Relaxed surfaces of Ga4SnAs2S (I-42m)

Miller indices refer to the conventional cell with roughly a = 5.7 Å, c = 11.6 Å. A slab's termination, or an adsorbate's site, needn't be the most stable one. Unless it was free, the lattice is the bulk crystal's, which may come from another functional.

A (110) slab (6 As, 12 Ga, 3 S and 3 Sn atoms), relaxed in r2SCAN+rVV10 with the first 8 atoms held:
24
Lattice="7.0428 0 0 -2.3971 6.6223 0 0 0 24.4654" pbc="T T F"
S 0 0 11.185
Ga -0.091 2.444 11.185
Sn 2.323 3.311 11.185
Ga 2.317 5.876 11.185
Ga -1.187 5.774 13.133
As 3.521 0 13.207
As -1.199 3.311 13.207
Ga 3.532 2.463 13.281
Sn -2.074 6.396 6.539
S 2.33 3.306 7.217
Ga 0.272 2.204 7.585
Ga 2.666 5.616 7.585
Ga 3.549 2.451 9.09
Ga -1.274 5.835 9.07
As 3.502 0.006 9.165
As 5.832 3.327 9.165
Sn 6.998 0.031 15.181
Ga -0.037 2.586 15.281
S 2.334 3.304 15.299
Ga 2.201 5.777 15.281
Ga 3.928 2.185 16.73
Ga -0.898 5.571 16.875
As -1.027 3.228 17.449
As 1.261 6.49 17.449

A (102) slab (12 As, 24 Ga, 6 S and 6 Sn atoms), relaxed in r2SCAN+rVV10:
48
Lattice="5.72 0 0 0 16.2431 0 0 0 24.5566" pbc="T T F"
Sn 3.047 2.082 6.549
As 2.969 6.196 6.931
As 2.94 14.218 7.042
S 2.831 10.33 7.282
Ga 1.711 4.181 7.516
Ga 1.738 0.069 7.645
Ga 1.799 8.18 7.622
Ga 1.767 12.302 7.869
Ga 4.154 2.021 9.008
Ga 4.187 6.05 9.06
As 5.621 4.062 9.154
Sn 5.557 8.211 9.23
Ga 4.212 14.317 9.17
S 5.646 0.047 9.285
Ga 4.124 10.337 9.277
As 5.6 12.285 9.37
As 2.784 2.085 11.126
Ga 1.382 4.106 11.136
S 2.764 6.163 11.156
Ga 1.419 8.187 11.287
As 2.764 10.253 11.327
Sn 2.791 14.329 11.315
Ga 1.261 0.157 11.355
Ga 1.297 12.238 11.428
Ga 4.157 6.213 13.129
Ga 4.121 2.051 13.202
Sn 5.651 4.122 13.242
As 5.624 8.198 13.23
Ga 4.279 10.264 13.27
As 5.644 0.122 13.431
S 5.624 12.288 13.4
Ga 4.242 14.344 13.42
As 2.74 6.166 15.187
S 2.786 2.161 15.271
Ga 1.264 8.114 15.279
Sn 2.697 10.239 15.326
Ga 1.352 4.134 15.386
As 2.761 14.389 15.403
Ga 1.294 0.186 15.549
Ga 1.327 12.4 15.497
Ga 4.627 6.148 16.688
Ga 4.598 2.139 16.911
Ga 4.659 10.271 16.935
Ga 4.571 14.27 17.041
S 5.691 8.121 17.274
As 0.08 4.233 17.515
As 0.109 12.255 17.625
Sn 0.187 0.126 18.007

A (110) slab (6 As, 12 Ga, 3 S and 3 Sn atoms), relaxed in r2SCAN+rVV10:
24
Lattice="7.0428 0 0 -2.3971 6.6223 0 0 0 26.5614" pbc="T T F"
As 0.571 4.337 7.253
Ga -1.224 5.595 7.859
Sn 6.468 0.201 9.223
Ga 0.106 2.766 9.208
Ga 1.89 5.31 9.208
S 2.467 3.007 9.319
Ga 3.542 2.253 11.192
As 5.761 3.322 11.232
As 0.896 6.426 11.231
Ga -1.527 5.809 11.288
S 6.751 0.003 13.281
Ga -0.142 2.482 13.281
Sn 2.353 3.089 13.281
Ga 2.073 5.641 13.281
As 5.761 3.322 15.33
Ga -1.527 5.809 15.273
As 0.896 6.426 15.33
Ga 3.542 2.253 15.37
S 2.467 3.007 17.242
Sn 6.468 0.201 17.338
Ga 0.106 2.766 17.354
Ga 1.89 5.31 17.354
Ga -1.224 5.595 18.702
As 0.571 4.337 19.308

A (211) slab (10 As, 20 Ga, 5 S and 5 Sn atoms), relaxed in r2SCAN+rVV10 with the first 15 atoms held:
40
Lattice="7.0428 0 0 0.0742 10.7253 0 0 0 26.5307" pbc="T T F"
Ga 4.788 9.892 11.168
As 5.918 5.371 11.51
Ga 3.607 6.129 11.899
Sn 4.72 1.541 12.135
Ga 2.307 2.345 12.462
As 3.596 8.437 12.759
Ga 1.284 9.251 13.011
S 2.397 4.608 13.383
Ga 0.068 5.3 13.665
As 1.199 0.779 14.008
Ga 5.93 1.537 14.396
Sn 0.074 7.675 14.632
Ga 4.704 8.478 14.959
As 5.918 3.845 15.256
Ga 3.607 4.659 15.508
Sn 7.098 9.965 6.841
As 6.216 7.453 7.543
Ga 5.079 0.607 8.002
S 4.799 2.937 8.386
Ga 4.055 7.774 8.408
As 3.436 9.99 9.098
Ga 2.746 3.638 9.162
Ga 1.018 10.619 9.268
Sn 2.399 6.159 9.559
Ga 6.958 6.966 9.844
As 1.135 2.196 10.252
Ga 5.931 3.143 10.508
S 7.093 9.163 10.944
S 4.705 0.006 15.964
Ga 2.286 0.59 16.247
As 3.538 6.97 16.515
Ga 1.17 7.692 16.937
Sn 2.378 3.026 17.099
Ga 7.057 3.957 17.483
Ga 6.315 0.421 17.723
As 1.388 9.884 18.008
Ga 4.864 5.924 18.3
S 0.109 6.143 18.43
Ga 4.236 3.551 18.775
As 6.222 2.333 19.214

A (001) slab (12 As, 24 Ga, 6 S and 6 Sn atoms), relaxed in r2SCAN+rVV10 with the first 28 atoms held:
48
Lattice="5.72 0 0 0 11.44 0 0 0 31.5766" pbc="T T F"
Ga 1.378 1.378 11.428
Ga 4.342 4.342 11.428
Ga 1.378 7.098 11.428
Ga 4.342 10.062 11.428
S 0 0 12.906
Sn 2.86 2.86 12.906
S 0 5.72 12.906
Sn 2.86 8.58 12.906
Ga 4.342 1.378 14.383
Ga 1.378 4.342 14.383
Ga 4.342 7.098 14.383
Ga 1.378 10.062 14.383
As 2.86 0 15.788
As 0 2.86 15.788
As 2.86 5.72 15.788
As 0 8.58 15.788
Ga 1.482 1.482 17.194
Ga 4.238 4.238 17.194
Ga 1.482 7.202 17.194
Ga 4.238 9.958 17.194
Sn 0 0 18.671
S 2.86 2.86 18.671
Sn 0 5.72 18.671
S 2.86 8.58 18.671
Ga 4.238 1.482 20.149
Ga 1.482 4.238 20.149
Ga 4.238 7.202 20.149
Ga 1.482 9.958 20.149
Sn 4.993 11.008 6.791
S 3.151 9.024 7.34
Ga 1.337 10.188 8.489
Ga 4.099 1.514 8.571
Ga 2.257 3.325 8.891
Ga 3.893 7.664 8.966
As 2.821 5.678 9.914
As 0.015 2.849 9.959
As 0.099 8.626 10.026
As 2.798 0.001 10.063
As 0.061 8.581 21.513
As 2.761 5.766 21.55
As 2.845 11.429 21.618
As 0.039 2.818 21.663
Ga 4.686 4.803 22.61
Ga 0.602 0.466 22.689
Ga 4.479 10.092 23.005
Ga 1.521 7.327 23.087
S 5.426 6.165 24.236
Sn 3.584 8.149 24.786
